Relaxed structures from a DFT study of these cases:
- bis(cyclopentadienyl)dihydridomolybdenum adsorbed on amorphous WO3 with 4.1 OH per nm² (a model of tungsten's native oxide)
- the reaction O-H* + MoCp2H2 → O-MoH2(C5H5)* + CpH (MoCp2H2 = bis(cyclopentadienyl)dihydridomolybdenum) on amorphous WO3 with 4.1 OH per nm² (a model of tungsten's native oxide)
- the reaction MoCp2H2 → MoH(C5H5)2* + H* (MoCp2H2 = bis(cyclopentadienyl)dihydridomolybdenum) on amorphous WO3 with 4.1 OH per nm² (a model of tungsten's native oxide)
- the reaction O-H* + MoCp2H2 → O-MoH(C5H5)2* + H2 (MoCp2H2 = bis(cyclopentadienyl)dihydridomolybdenum) on amorphous WO3 with 4.1 OH per nm² (a model of tungsten's native oxide)

They can include metastable forms and reference structures, such as a clean host or a free molecule. Learned potentials proposed many of the starting structures, and made any amorphous part.

A slab (C10H18MoO75W24), relaxed in r2SCAN+rVV10 with the first 41 atoms held:
128
Lattice="13 0 0 -6.5 11.2583 0 0 0 32.5" pbc="T T F"
O 9.265 6.312 6
O 4.03 7.802 6.834
O 5.083 1.396 6.901
O 6.802 7.093 6.996
W 8.525 6.497 7.505
O 9.619 2.319 7.848
W 5.19 7.299 7.954
O -4.59 11.031 8.09
O 8.461 4.839 8.161
O -3.351 7.589 8.39
W 5.209 1.922 8.495
O -0.436 8.037 8.541
O 4.078 3.421 8.591
O 6.772 2.964 8.651
O 0 2.267 8.779
O 4.562 5.848 8.786
O 1.914 5.646 9.039
W 8.707 3.062 9.056
O 5.324 8.605 9.173
O 6.236 0.538 9.312
O -2.498 9.727 9.434
O 3.776 1.086 9.534
O 7.17 6.813 9.628
W -1.751 8.041 9.59
W 3.143 4.679 9.686
W -3.952 10.958 9.659
O -5.116 9.355 10.006
O -2.032 6.262 10.066
O 8.383 1.628 10.191
O 9.856 3.882 10.182
O 2.038 3.284 10.321
W 0.402 2.379 10.408
O 1.269 0.734 10.642
W 6.707 8.163 10.662
O -0.513 4.042 10.75
W 7.045 0.512 11.014
O 11.819 1.503 11.228
O 2.555 7.682 11.188
O 1.342 10.29 11.179
O 3.686 5.254 11.291
O -0.996 8.367 11.286
O 5.689 9.826 11.328
W -1.936 4.949 11.453
O 5.279 7.288 11.641
O -3.462 10.385 11.718
O 5.404 0.187 11.776
O 9.292 5.746 12.057
O 7.757 7.878 12.196
W 5.128 11.238 12.22
O -0.959 6.096 12.422
W 3.584 7.038 12.362
O 7.281 1.682 12.53
O 3.206 1.633 12.702
O 3.476 10.965 12.73
O 0.655 2.852 12.847
O 10.65 3.724 12.785
W 3.831 0.08 12.996
W -0.671 8.169 13.156
O -2.63 7.69 13.335
W 8.789 6.873 13.389
O 1.054 8.707 13.368
O 2.402 6.018 13.498
O 3.615 8.45 13.574
O -1.319 9.695 13.688
O 6.125 11.248 13.667
O 7.309 5.855 14.046
O 4.698 5.835 14.105
O 5.306 0.915 14.253
W 6.796 1.875 14.319
O 8.634 2.935 14.367
O 6.086 3.47 14.402
W 2.438 9.782 14.432
O -3.789 10.742 14.415
O 7.978 0.021 14.451
W 0.75 3.289 14.523
O 10.966 1.794 14.69
O 2.639 3.527 14.699
W 10.177 3.728 14.676
O 9.753 5.488 14.662
O -0.859 4.128 14.769
H -1.255 6.478 14.843
O -0.539 7.134 14.788
O -4.612 8.194 14.816
W 3.139 5.311 15.125
O 4.033 10.47 15.331
W 6.151 5.458 15.437
O 0.458 1.823 15.483
H 0.56 5.801 15.515
W 11.813 0.519 15.643
O 1.172 5.041 15.62
W -4.59 9.721 15.835
O 1.873 9.027 15.874
O 6.831 10.574 16.119
O 7.151 1.792 16.228
O 4.488 4.681 16.208
O 2.945 6.769 16.222
H 2.361 7.575 16.197
O 6.161 6.934 16.284
H 7.765 1.121 16.543
H -3.206 10.439 16.53
H 7.313 3.509 16.605
O 10.224 3.533 16.554
O 7.219 4.49 16.626
H -1.915 8.333 16.583
H 10.64 2.777 17.01
H -2.618 5.789 17.122
O 11.407 1.048 17.228
O -4.495 8.804 17.362
C -1.888 7.86 17.552
C -2.288 6.534 17.828
H 6.251 8.235 18.441
H 7.129 5.731 18.559
C -1.527 8.508 18.752
H -1.188 9.527 18.84
Mo -3.764 7.878 19.019
C -2.135 6.347 19.241
C 6.862 7.834 19.235
C 7.354 6.515 19.267
H -3.526 9.453 19.515
H -2.285 5.415 19.76
C -1.676 7.571 19.82
C 7.425 8.572 20.301
C 8.22 6.42 20.405
H 7.242 9.611 20.517
H 8.703 5.521 20.748
H -1.422 7.746 20.853
C 8.276 7.695 21.048
H -4.201 7.941 21.957

A slab (C5H12MoO75W24), relaxed in r2SCAN+rVV10 with the first 41 atoms held:
117
Lattice="13 0 0 -6.5 11.2583 0 0 0 32.5" pbc="T T F"
O 9.265 6.312 6
O 4.03 7.802 6.834
O 5.082 1.396 6.901
O 6.802 7.093 6.996
W 8.525 6.497 7.505
O 9.619 2.319 7.848
W 5.19 7.299 7.954
O -4.59 11.031 8.09
O 8.461 4.839 8.161
O -3.351 7.589 8.39
W 5.209 1.922 8.495
O -0.436 8.037 8.542
O 4.078 3.421 8.591
O 6.772 2.964 8.651
O 0 2.267 8.779
O 4.562 5.848 8.786
O 1.914 5.646 9.039
W 8.707 3.062 9.056
O 5.324 8.605 9.173
O 6.236 0.538 9.312
O -2.498 9.728 9.434
O 3.776 1.086 9.534
O 7.17 6.813 9.628
W -1.751 8.041 9.59
W 3.144 4.679 9.686
W -3.952 10.958 9.659
O -5.116 9.355 10.006
O -2.032 6.262 10.066
O 8.383 1.628 10.191
O 9.856 3.882 10.182
O 2.038 3.284 10.321
W 0.402 2.379 10.408
O 1.269 0.734 10.642
W 6.707 8.163 10.662
O -0.513 4.042 10.75
W 7.045 0.512 11.014
O 11.819 1.503 11.228
O 2.555 7.682 11.188
O 1.342 10.29 11.179
O 3.686 5.254 11.292
O -0.996 8.367 11.286
O 5.694 9.822 11.375
W -1.933 4.935 11.465
O 5.246 7.284 11.633
O 5.37 0.197 11.739
O -3.506 10.405 11.775
O 9.212 5.734 11.95
O 7.695 7.845 12.195
W 5.102 11.247 12.233
O -1.006 6.118 12.445
W 3.58 7.035 12.36
O 7.243 1.658 12.524
O 3.236 1.696 12.653
O 3.446 10.988 12.733
O 10.628 3.782 12.812
W 3.879 0.148 12.943
O 0.597 2.867 12.98
W -0.728 8.176 13.168
W 8.795 6.758 13.347
O -2.743 7.766 13.291
O 0.997 8.671 13.381
O 2.405 5.974 13.503
O 3.569 8.441 13.584
O 12.55 0.073 13.705
O -1.363 9.723 13.661
O 7.252 5.83 14.048
O 5.299 0.925 14.242
O 4.674 5.869 14.152
W 6.814 1.852 14.337
O 8.631 2.833 14.34
O 6.106 3.453 14.446
O 9.727 5.541 14.533
W 2.412 9.765 14.461
O -3.711 10.904 14.516
O 1.429 11.255 14.474
W 0.683 3.261 14.66
O 2.571 3.499 14.846
W 10.128 3.689 14.761
O -0.678 7.161 14.813
O 8.231 8.171 14.84
O -0.946 4.065 14.945
H -1.448 6.573 14.903
O 10.863 1.824 14.994
W 3.091 5.31 15.144
O 3.969 10.447 15.34
W 6.112 5.44 15.44
H 0.468 5.849 15.411
O 0.392 1.771 15.609
O 1.092 5.102 15.565
W -4.629 9.77 15.598
W 11.768 0.465 15.786
O 1.828 8.974 15.874
O 6.734 10.414 16.075
O 4.47 4.666 16.211
H 2.333 7.552 16.233
O 7.092 1.785 16.259
O 2.91 6.737 16.272
O 6.239 6.863 16.361
O 9.8 3.918 16.547
H 7.163 3.415 16.56
O 7.253 4.407 16.64
H 7.624 1.092 16.664
O -3.723 9.556 17.026
O 11.423 0.741 17.423
H -3.717 7.318 17.707
Mo 8.87 4.496 18.138
C 9.162 6.633 18.534
H 6.95 6.641 18.86
H 9.769 3.365 18.967
H 7.755 3.555 18.967
H -1.738 5.95 18.967
C -2.79 5.914 19.201
C 7.924 6.296 19.17
C 9.603 5.14 20.229
C 8.202 5.389 20.215
H 10.118 4.488 20.914
H 7.476 4.938 20.87

A slab (C5H12MoO75W24), relaxed in r2SCAN+rVV10 with the first 41 atoms held:
117
Lattice="13 0 0 -6.5 11.2583 0 0 0 32.5" pbc="T T F"
O 9.265 6.312 6
O 4.03 7.802 6.834
O 5.082 1.396 6.901
O 6.802 7.093 6.996
W 8.525 6.497 7.505
O 9.619 2.319 7.848
W 5.19 7.299 7.954
O -4.59 11.031 8.09
O 8.461 4.839 8.161
O -3.351 7.589 8.39
W 5.209 1.922 8.495
O -0.436 8.037 8.542
O 4.078 3.421 8.591
O 6.772 2.964 8.651
O 0 2.267 8.779
O 4.562 5.848 8.786
O 1.914 5.646 9.039
W 8.707 3.062 9.056
O 5.324 8.605 9.173
O 6.236 0.538 9.312
O -2.498 9.728 9.434
O 3.776 1.086 9.534
O 7.17 6.813 9.628
W -1.751 8.041 9.59
W 3.144 4.679 9.686
W -3.952 10.958 9.659
O -5.116 9.355 10.006
O -2.032 6.262 10.066
O 8.383 1.628 10.191
O 9.856 3.882 10.182
O 2.038 3.284 10.321
W 0.402 2.379 10.408
O 1.269 0.734 10.642
W 6.707 8.163 10.662
O -0.513 4.042 10.75
W 7.045 0.512 11.014
O 11.819 1.503 11.228
O 2.555 7.682 11.188
O 1.342 10.29 11.179
O 3.686 5.254 11.292
O -0.996 8.367 11.286
O 5.696 9.821 11.381
W -1.931 4.939 11.457
O 5.242 7.282 11.631
O 5.37 0.201 11.742
O -3.507 10.397 11.776
O 9.206 5.741 11.944
O 7.679 7.84 12.204
W 5.101 11.249 12.233
O -1.005 6.115 12.448
W 3.58 7.029 12.354
O 7.249 1.654 12.535
O 3.232 1.689 12.658
O 3.444 10.986 12.732
O 10.616 3.775 12.813
W 3.876 0.14 12.941
O 0.599 2.863 12.985
W -0.725 8.176 13.165
W 8.805 6.761 13.347
O -2.752 7.787 13.269
O 1 8.666 13.377
O 2.41 5.969 13.513
O 3.57 8.434 13.584
O 12.543 0.083 13.709
O -1.356 9.724 13.661
O 7.259 5.805 14.06
O 5.293 0.915 14.25
O 4.679 5.861 14.163
W 6.807 1.834 14.344
O 8.616 2.856 14.368
O 6.096 3.437 14.46
O 9.742 5.571 14.533
W 2.418 9.76 14.458
O -3.708 10.896 14.517
O 1.431 11.251 14.474
W 0.685 3.255 14.664
W 10.134 3.694 14.715
O -0.696 7.162 14.809
O 8.222 8.163 14.844
O 2.571 3.494 14.856
O -0.946 4.06 14.938
H -1.464 6.567 14.888
O 10.849 1.824 15.025
W 3.089 5.307 15.153
O 3.969 10.442 15.341
W 6.115 5.416 15.433
H 0.464 5.841 15.418
O 0.387 1.768 15.617
O 1.089 5.096 15.573
W -4.63 9.764 15.597
W 11.763 0.466 15.792
O 1.832 8.963 15.867
O 6.735 10.408 16.07
O 4.465 4.657 16.217
H 2.339 7.551 16.228
O 7.088 1.754 16.265
O 2.909 6.729 16.287
O 6.247 6.827 16.376
H 7.147 3.372 16.582
O 9.839 3.955 16.569
H 7.661 1.086 16.653
O 7.228 4.363 16.666
O -3.731 9.545 17.031
O 11.431 0.717 17.438
H -4.181 7.429 17.754
Mo 8.912 4.518 18.091
C 8.8 6.715 18.563
H 6.625 6.332 18.839
H 8.005 3.335 18.859
H 9.848 3.47 18.985
H -2.026 6.392 18.999
C 7.638 6.15 19.163
C -3.058 6.166 19.22
C 8.05 5.267 20.182
C 9.474 5.264 20.216
H 7.404 4.674 20.807
H 10.089 4.698 20.895
